Relaxed crystal structures

CrTaN2 (R3m), relaxed in r2SCAN:
{"group": "R3m", "cell": {"a": 2.935, "c": 15.831}, "sites": [["Cr", "3a", 0, 0, 0], ["Ta", "3a", 0, 0, 0.1695], ["N", "3a", 0, 0, 0.4132], ["N", "3a", 0, 0, 0.591]]}

Cr2V3N3 (I4/mmm), relaxed in r2SCAN:
{"group": "I4/mmm", "cell": {"a": 2.908, "c": 18.579}, "sites": [["V", "2a", 0, 0, 0], ["V", "4e", 0, 0, 0.3825], ["Cr", "4e", 0, 0, 0.2141], ["N", "2b", 0, 0, 0.5], ["N", "4e", 0, 0, 0.1099]]}

Cr2V3N3 (I4/mmm), no spin, relaxed in r2SCAN:
{"group": "I4/mmm", "cell": {"a": 2.889, "c": 18.001}, "sites": [["V", "2a", 0, 0, 0], ["V", "4e", 0, 0, 0.3833], ["Cr", "4e", 0, 0, 0.2146], ["N", "2b", 0, 0, 0.5], ["N", "4e", 0, 0, 0.1105]]}

CrTaN2 (R-3m), relaxed in r2SCAN:
{"group": "R-3m", "cell": {"a": 2.994, "c": 15.166}, "sites": [["Cr", "3a", 0, 0, 0], ["Ta", "3b", 0, 0, 0.5], ["N", "6c", 0, 0, 0.2563]]}

Cr2WN3 (P63/mmc), relaxed in r2SCAN:
{"group": "P6_3/mmc", "cell": {"a": 2.888, "c": 15.615}, "sites": [["Cr", "4f", "1/3", "2/3", 0.0757], ["W", "2c", "1/3", "2/3", 0.25], ["N", "2a", 0, 0, 0], ["N", "4f", "1/3", "2/3", 0.6648]]}

CrMoN2 (P-3m1), relaxed in r2SCAN:
{"group": "P-3m1", "cell": {"a": 2.843, "c": 5.351}, "sites": [["Cr", "1a", 0, 0, 0], ["Mo", "1b", 0, 0, 0.5], ["N", "2d", "1/3", "2/3", 0.231]]}

Cr2Mo2N3 (P-3m1), relaxed in r2SCAN:
{"group": "P-3m1", "cell": {"a": 2.866, "c": 10.064}, "sites": [["Cr", "2d", "1/3", "2/3", 0.1201], ["Mo", "2d", "1/3", "2/3", 0.3845], ["N", "1a", 0, 0, 0], ["N", "2d", "1/3", "2/3", 0.751]]}

Cr2Mo2N3 (P63/mmc), relaxed in r2SCAN:
{"group": "P6_3/mmc", "cell": {"a": 2.858, "c": 20.239}, "sites": [["Cr", "4f", "1/3", "2/3", 0.1892], ["Mo", "4f", "1/3", "2/3", 0.0575], ["N", "2b", 0, 0, 0.25], ["N", "4f", "1/3", "2/3", 0.6254]]}

Cr2W2N3 (P-3m1), relaxed in r2SCAN:
{"group": "P-3m1", "cell": {"a": 2.868, "c": 10.117}, "sites": [["Cr", "2d", "1/3", "2/3", 0.1188], ["W", "2d", "1/3", "2/3", 0.385], ["N", "1a", 0, 0, 0], ["N", "2d", "1/3", "2/3", 0.7505]]}

Cr3Mo3N5 (Cm), relaxed in r2SCAN:
{"group": "Cm", "cell": {"a": 4.898, "b": 2.934, "c": 15.273, "beta": 94.17}, "sites": [["Cr", "2a", 0, 0, 0], ["Cr", "2a", 0.2766, 0, 0.841], ["Cr", "2a", 0.5543, 0, 0.6822], ["Mo", "2a", 0.0435, 0, 0.1746], ["Mo", "2a", 0.4682, 0, 0.3199], ["Mo", "2a", 0.5127, 0, 0.5051], ["N", "2a", 0.1571, 0, 0.4147], ["N", "2a", 0.199, 0, 0.5941], ["N", "2a", 0.3562, 0, 0.0831], ["N", "2a", 0.6384, 0, 0.92], ["N", "2a", 0.9177, 0, 0.7588]]}
